Relaxed structures: Fm-3m NdSe(100) on Fm-3m TiC(100)

1 cell of NdSe(100) on 2 of TiC(100), with [01-1] along [001]; the film is strained by +2.7% and +2.7% in the plane and −0.5% along its normal. The learned potential PET-MAD placed the film on the substrate, for up to three pairs of terminations. DFT then relaxed up to 6 Å on each side of the interface, with the rest of the substrate held and the rest of the film rigid, and the same atoms of each slab alone.

The strained slab of Fm-3m NdSe(100) alone (4 Nd and 4 Se atoms), relaxed in r2SCAN+rVV10:
8
Lattice="3.0589 3.0589 0 -3.0589 3.0589 0 0 0 22.4" pbc="T T F"
Se 3.016 3.098 6.646
Nd -0.043 3.099 7.015
Nd 3.017 3.098 9.709
Se -0.042 3.098 9.818
Nd -0.04 3.098 12.725
Se 3.017 3.096 12.693
Nd 3.014 3.098 15.585
Se -0.043 3.098 15.871
